Relaxed surfaces of BaSO4 (F-43m)

Miller indices refer to the conventional cell with roughly a = 7.2 Å. A slab's termination, or an adsorbate's site, needn't be the most stable one. Unless it was free, the lattice is the bulk crystal's, which may come from another functional.

A (100) slab (4 Ba, 16 O and 4 S atoms), relaxed in r2SCAN with the first 12 atoms held:
24
Lattice="5.1571 0 0 0 5.1571 0 0 0 28.4479" pbc="T T F"
O 1.371 2.579 11.547
O 3.786 2.579 11.547
Ba 0 0 12.401
S 2.579 2.579 12.401
O 2.579 1.371 13.255
O 2.579 3.786 13.255
O 1.208 0 15.193
O 3.949 0 15.193
S 0 0 16.047
Ba 2.579 2.579 16.047
O 0 1.208 16.901
O 0 3.949 16.901
O 1.236 0 7.902
O 3.921 0 7.902
S 0 0 8.707
Ba 2.579 2.579 8.904
O 0 1.206 9.587
O 0 3.952 9.587
O 1.373 2.579 18.861
O 3.784 2.579 18.861
Ba 0 0 19.544
S 2.579 2.579 19.741
O 2.579 1.342 20.545
O 2.579 3.815 20.545

A (110) slab (5 Ba, 20 O and 5 S atoms), relaxed in r2SCAN with the first 8 atoms held:
30
Lattice="5.1571 0 0 0 7.2933 0 0 0 28.5298" pbc="T T F"
O 2.579 6.439 12.894
O 0 2.793 13.057
Ba 0 0 14.265
S 0 3.647 14.265
O 1.208 4.501 14.265
O 3.949 4.501 14.265
O 0 2.793 15.473
O 2.579 6.439 15.636
O 1.209 4.582 8.765
O 3.948 4.582 8.765
O 0 2.554 9.415
S 0 4.038 9.384
Ba 0 7.158 9.528
O 2.579 6.547 10.462
O 0 4.548 10.832
S 2.579 0.05 11.725
Ba 2.579 3.807 11.742
O 1.367 0.892 11.752
O 3.79 0.892 11.752
S 2.579 0.05 16.805
O 1.367 0.892 16.777
O 3.79 0.892 16.777
Ba 2.579 3.807 16.788
O 0 4.548 17.698
O 2.579 6.547 18.068
Ba 0 7.158 19.002
O 0 2.554 19.115
S 0 4.038 19.146
O 1.209 4.582 19.765
O 3.948 4.582 19.765
